Relaxed structures from a DFT study of CH3F adsorbed on amorphous HfO2 with 6.7 OH per nm²

They can include metastable forms and reference structures, such as a clean host or a free molecule. Learned potentials proposed many of the starting structures, and made any amorphous part.

A slab (CFH17Hf28O63), relaxed in r2SCAN+rVV10 with the first 49 atoms held:
110
Lattice="11.0452 0 0 -0.3012 10.8186 0 0 0 30" pbc="T T F"
H 3.936 6.808 5
O 4.146 7.473 5.655
H 0.503 1.544 6.021
H 2.618 3.776 6.006
O 1.034 0.885 6.479
O 1.971 3.436 6.627
H 6.892 8.544 6.691
O 1.544 9.102 6.869
O 9.528 8.735 7.066
Hf 3.057 7.979 7.209
H 4.377 10.627 7.22
O 2.018 6.307 7.3
O 4.565 9.685 7.311
O 6.901 8.257 7.61
Hf -0.088 9.996 7.559
O 10.165 4.413 7.75
Hf 2.333 1.742 7.914
O 4.261 1.958 7.916
Hf 1.026 4.792 7.981
H 6.879 6.044 7.958
O 9.872 0.572 8.287
O 6.962 5.309 8.578
O 7.571 2.533 8.751
Hf 8.725 8.243 8.782
O 1.72 0.124 8.932
Hf 5.617 9.168 9.042
O 1.548 3.061 9.13
Hf 8.717 4.309 9.109
O 3.958 7.954 9.117
Hf 5.618 2.347 9.356
O 9.403 6.454 9.389
O 10.53 9.066 9.431
O 5.564 0.263 9.567
Hf 8.797 1.012 9.78
O 7.66 9.826 9.836
O 0.983 5.385 9.872
O 5.046 4.194 9.951
O 6.887 7.56 9.973
O 9.74 2.813 10.215
Hf 6.206 5.764 10.69
O 1.466 8.172 10.661
Hf 0.733 10.249 10.7
Hf -0.152 6.857 10.828
Hf 0.517 3.438 10.92
O 7.726 4.499 10.956
O 4.279 2.079 11.061
O 6.846 1.814 11.203
Hf 3.387 7.977 11.179
O 5.192 9.052 11.168
O 9.957 0.162 11.255
O 0.983 1.477 11.339
O 4.174 6.112 11.331
O 2.792 10.166 11.543
Hf 5.171 0.302 11.64
O 10.292 5.039 11.585
Hf 4.026 4.002 11.764
O 9.401 8.09 11.794
Hf 7.378 8.709 11.756
O 2.088 3.873 12.159
O 6.733 6.887 12.472
O 6.688 10.463 12.524
Hf 7.474 3.115 12.617
O 5.77 4.24 12.612
O 0.445 9.898 12.723
O 0.389 6.866 12.916
Hf 10.777 1.059 12.976
O -0.08 3.155 13.215
O 3.013 8.107 13.246
O 8.853 1.719 13.27
O 4.392 0.18 13.512
Hf 10.22 5.154 13.568
Hf 2.238 10.077 13.748
O 8.284 4.68 13.819
Hf 10.151 8.588 13.75
H 5.795 4.854 13.93
O 7.94 8.76 13.852
O 3.194 5.199 14.018
O 1.546 1.227 14.081
O 6.546 1.864 14.099
Hf 7.918 0.132 14.205
Hf 1.856 3.321 14.155
O 3.888 2.859 14.31
Hf 7.41 6.69 14.379
Hf 1.923 6.799 14.376
O 9.642 10.508 14.381
O 9.452 6.828 14.618
O 0.731 5.04 14.819
O 5.877 5.295 14.851
O 0.982 8.611 14.861
Hf 4.918 1.304 15.086
O 6.123 10.605 15.643
H 9.413 3.067 15.701
O 3.091 10.657 15.696
Hf 4.176 4.656 15.799
H 6.024 9.666 15.893
H 10.538 1.688 16.029
O 6.612 7.638 15.952
F 8.551 1.315 16.226
O 2.942 6.44 16.176
C 9.638 2.217 16.343
O 2.321 3.589 16.25
H 2.492 10.682 16.446
H 6.029 7.127 16.534
O 5.019 2.784 16.616
H 1.665 4.203 16.602
H 3.148 6.9 16.993
H 9.693 2.504 17.39
H 5.399 2.784 17.495
O 4.9 5.513 17.491
H 5.649 5.184 17.99

A slab (CFH17Hf28O63), relaxed in r2SCAN+rVV10 with the first 49 atoms held:
110
Lattice="11.0452 0 0 -0.3012 10.8186 0 0 0 30" pbc="T T F"
H 3.936 6.808 5
O 4.146 7.473 5.655
H 0.503 1.544 6.021
H 2.618 3.776 6.006
O 1.034 0.885 6.479
O 1.971 3.436 6.627
H 6.892 8.544 6.691
O 1.544 9.102 6.869
O 9.528 8.735 7.066
Hf 3.057 7.979 7.209
H 4.377 10.627 7.22
O 2.018 6.307 7.3
O 4.565 9.685 7.311
O 6.901 8.257 7.61
Hf -0.088 9.996 7.559
O 10.165 4.413 7.75
Hf 2.333 1.742 7.914
O 4.261 1.958 7.916
Hf 1.026 4.792 7.981
H 6.879 6.044 7.958
O 9.872 0.572 8.287
O 6.962 5.309 8.578
O 7.571 2.533 8.751
Hf 8.725 8.243 8.782
O 1.72 0.124 8.932
Hf 5.617 9.168 9.042
O 1.548 3.061 9.13
Hf 8.717 4.309 9.109
O 3.958 7.954 9.117
Hf 5.618 2.347 9.356
O 9.403 6.454 9.389
O 10.53 9.066 9.431
O 5.564 0.263 9.567
Hf 8.797 1.012 9.78
O 7.66 9.826 9.836
O 0.983 5.385 9.872
O 5.046 4.194 9.951
O 6.887 7.56 9.973
O 9.74 2.813 10.215
Hf 6.206 5.764 10.69
O 1.466 8.172 10.661
Hf 0.733 10.249 10.7
Hf -0.152 6.857 10.828
Hf 0.517 3.438 10.92
O 7.726 4.499 10.956
O 4.279 2.079 11.061
O 6.846 1.814 11.203
Hf 3.387 7.977 11.179
O 5.192 9.052 11.168
O 9.974 0.16 11.243
O 0.989 1.482 11.341
O 4.175 6.113 11.332
O 2.798 10.171 11.544
Hf 5.166 0.298 11.635
O 10.294 5.038 11.592
Hf 4.031 3.997 11.78
O 9.4 8.091 11.794
Hf 7.374 8.712 11.761
O 2.085 3.891 12.159
O 6.733 6.89 12.474
O 6.683 10.467 12.534
Hf 7.488 3.125 12.596
O 5.786 4.257 12.605
O 0.453 9.898 12.723
O 0.391 6.868 12.917
Hf 10.783 1.058 12.978
O 8.853 1.714 13.216
O -0.077 3.152 13.224
O 3.017 8.113 13.245
O 4.409 0.17 13.518
Hf 10.231 5.151 13.576
Hf 10.151 8.589 13.746
O 8.291 4.685 13.813
Hf 2.242 10.082 13.751
H 5.826 4.834 13.932
O 7.94 8.759 13.854
O 3.208 5.224 14.01
O 1.565 1.229 14.068
O 6.573 1.905 14.132
Hf 1.859 3.315 14.145
Hf 7.932 0.154 14.202
O 3.906 2.877 14.227
Hf 7.42 6.694 14.378
Hf 1.924 6.809 14.374
O 9.643 10.505 14.359
O 9.458 6.829 14.623
O 0.748 5.041 14.82
O 5.909 5.262 14.862
O 0.99 8.619 14.86
Hf 4.914 1.331 15.061
O 3.093 10.687 15.701
O 6.147 10.659 15.663
H 8.155 3.327 15.782
Hf 4.178 4.681 15.775
H 6.03 9.726 15.92
O 6.613 7.625 15.953
F 8.797 1.416 16.075
O 2.353 3.574 16.235
O 2.952 6.452 16.171
H 2.475 10.737 16.434
H 6.036 7.116 16.542
C 8.348 2.652 16.614
O 4.975 2.773 16.636
H 1.679 4.168 16.587
H 3.149 6.899 16.997
H 7.436 2.453 17.171
H 9.15 3.01 17.258
O 4.879 5.501 17.497
H 4.727 2.69 17.559
H 5.62 5.103 17.959

A slab (CFH17Hf28O63), relaxed in r2SCAN+rVV10 with the first 49 atoms held:
110
Lattice="11.0452 0 0 -0.3012 10.8186 0 0 0 30" pbc="T T F"
H 3.936 6.808 5
O 4.146 7.473 5.655
H 0.503 1.544 6.021
H 2.618 3.776 6.006
O 1.034 0.885 6.479
O 1.971 3.436 6.627
H 6.892 8.544 6.691
O 1.544 9.102 6.869
O 9.528 8.735 7.066
Hf 3.057 7.979 7.209
H 4.377 10.627 7.22
O 2.018 6.307 7.3
O 4.565 9.685 7.311
O 6.901 8.257 7.61
Hf -0.088 9.996 7.559
O 10.165 4.413 7.75
Hf 2.333 1.742 7.914
O 4.261 1.958 7.916
Hf 1.026 4.792 7.981
H 6.879 6.044 7.958
O 9.872 0.572 8.287
O 6.962 5.309 8.578
O 7.571 2.533 8.751
Hf 8.725 8.243 8.782
O 1.72 0.124 8.932
Hf 5.617 9.168 9.042
O 1.548 3.061 9.13
Hf 8.717 4.309 9.109
O 3.958 7.954 9.117
Hf 5.618 2.347 9.356
O 9.403 6.454 9.389
O 10.53 9.066 9.431
O 5.564 0.263 9.567
Hf 8.797 1.012 9.78
O 7.66 9.826 9.836
O 0.983 5.385 9.872
O 5.046 4.194 9.951
O 6.887 7.56 9.973
O 9.74 2.813 10.215
Hf 6.206 5.764 10.69
O 1.466 8.172 10.661
Hf 0.733 10.249 10.7
Hf -0.152 6.857 10.828
Hf 0.517 3.438 10.92
O 7.726 4.499 10.956
O 4.279 2.079 11.061
O 6.846 1.814 11.203
Hf 3.387 7.977 11.179
O 5.192 9.052 11.168
O 9.958 0.165 11.262
O 0.981 1.478 11.339
O 4.173 6.113 11.329
O 2.797 10.179 11.549
Hf 5.15 0.298 11.635
O 10.296 5.038 11.592
Hf 7.383 8.696 11.746
Hf 4.026 4.002 11.77
O 9.407 8.091 11.794
O 2.087 3.878 12.158
O 6.733 6.885 12.466
O 6.69 10.46 12.489
Hf 7.485 3.125 12.602
O 5.779 4.244 12.601
O 0.452 9.905 12.729
O 0.394 6.87 12.917
Hf 10.79 1.062 12.99
O -0.071 3.155 13.228
O 3.019 8.113 13.242
O 8.861 1.725 13.263
O 4.437 0.152 13.533
Hf 10.232 5.154 13.577
O 8.29 4.692 13.814
Hf 10.161 8.596 13.755
O 7.938 8.761 13.84
Hf 2.251 10.089 13.762
H 5.794 4.872 13.906
O 3.201 5.205 14.012
Hf 7.912 0.129 14.142
O 1.57 1.226 14.07
O 6.571 1.876 14.101
Hf 1.865 3.329 14.159
O 3.898 2.857 14.27
Hf 7.425 6.696 14.379
Hf 1.934 6.803 14.376
O 9.627 10.519 14.393
O 9.466 6.836 14.621
O 0.746 5.046 14.825
O 5.881 5.311 14.827
O 0.994 8.623 14.859
Hf 4.926 1.343 15.088
O 3.118 10.691 15.708
O 6.249 10.722 15.717
Hf 4.196 4.683 15.804
O 6.686 7.597 15.995
H 6.151 9.807 16.037
H 7.655 3.706 16.107
O 2.369 3.579 16.239
O 2.962 6.467 16.168
H 2.524 10.74 16.463
O 5.073 2.83 16.588
H 1.702 4.145 16.646
H 6.099 7.09 16.579
C 8.153 3.969 17.038
H 3.167 6.925 16.986
H 8.361 5.04 17.078
H 9.07 3.396 17.175
H 5.693 2.909 17.323
O 4.938 5.549 17.469
H 5.599 5.133 18.027
F 7.291 3.659 18.111

A slab (CFH17Hf28O63), relaxed in r2SCAN+rVV10 with the first 49 atoms held:
110
Lattice="11.0452 0 0 -0.3012 10.8186 0 0 0 30" pbc="T T F"
H 3.936 6.808 5
O 4.146 7.473 5.655
H 0.503 1.544 6.021
H 2.618 3.776 6.006
O 1.034 0.885 6.479
O 1.971 3.436 6.627
H 6.892 8.544 6.691
O 1.544 9.102 6.869
O 9.528 8.735 7.066
Hf 3.057 7.979 7.209
H 4.377 10.627 7.22
O 2.018 6.307 7.3
O 4.565 9.685 7.311
O 6.901 8.257 7.61
Hf -0.088 9.996 7.559
O 10.165 4.413 7.75
Hf 2.333 1.742 7.914
O 4.261 1.958 7.916
Hf 1.026 4.792 7.981
H 6.879 6.044 7.958
O 9.872 0.572 8.287
O 6.962 5.309 8.578
O 7.571 2.533 8.751
Hf 8.725 8.243 8.782
O 1.72 0.124 8.932
Hf 5.617 9.168 9.042
O 1.548 3.061 9.13
Hf 8.717 4.309 9.109
O 3.958 7.954 9.117
Hf 5.618 2.347 9.356
O 9.403 6.454 9.389
O 10.53 9.066 9.431
O 5.564 0.263 9.567
Hf 8.797 1.012 9.78
O 7.66 9.826 9.836
O 0.983 5.385 9.872
O 5.046 4.194 9.951
O 6.887 7.56 9.973
O 9.74 2.813 10.215
Hf 6.206 5.764 10.69
O 1.466 8.172 10.661
Hf 0.733 10.249 10.7
Hf -0.152 6.857 10.828
Hf 0.517 3.438 10.92
O 7.726 4.499 10.956
O 4.279 2.079 11.061
O 6.846 1.814 11.203
Hf 3.387 7.977 11.179
O 5.192 9.052 11.168
O 9.95 0.162 11.269
O 0.976 1.47 11.328
O 4.173 6.112 11.329
Hf 5.155 0.302 11.634
O 10.293 5.043 11.589
O 2.799 10.176 11.551
Hf 7.383 8.698 11.743
Hf 4.021 4.006 11.766
O 9.404 8.089 11.788
O 2.091 3.853 12.176
O 6.733 6.885 12.467
O 6.687 10.458 12.491
Hf 7.482 3.126 12.609
O 5.768 4.232 12.614
O 0.449 9.897 12.724
O 0.39 6.872 12.917
Hf 10.79 1.065 12.986
O -0.07 3.156 13.186
O 3.019 8.104 13.238
O 8.859 1.722 13.256
O 4.432 0.164 13.531
Hf 10.225 5.146 13.575
Hf 10.158 8.59 13.746
Hf 2.253 10.084 13.749
O 8.281 4.698 13.799
O 7.946 8.765 13.833
H 5.801 4.864 13.924
O 1.596 1.204 14.043
O 3.203 5.197 14.017
Hf 7.917 0.13 14.139
O 6.566 1.867 14.1
Hf 1.84 3.311 14.187
O 3.888 2.855 14.337
Hf 7.422 6.693 14.374
Hf 1.931 6.798 14.371
O 9.636 10.518 14.4
O 9.461 6.835 14.616
O 0.747 5.052 14.813
O 5.886 5.31 14.841
O 0.994 8.623 14.863
Hf 4.936 1.325 15.091
O 3.139 10.652 15.708
O 6.263 10.703 15.721
Hf 4.191 4.676 15.8
F 10.866 2.378 15.888
O 6.647 7.645 15.958
H 6.167 9.772 16
O 2.964 6.465 16.166
H 0.213 0.44 16.333
O 2.361 3.616 16.271
H 6.055 7.14 16.535
H 2.587 10.608 16.492
O 5.055 2.806 16.621
H 1.673 4.194 16.623
C 0.166 1.399 16.846
H 3.182 6.928 16.978
H 1.128 1.687 17.267
H 5.528 2.83 17.454
O 4.92 5.548 17.485
H 10.428 1.404 17.603
H 5.664 5.216 17.99
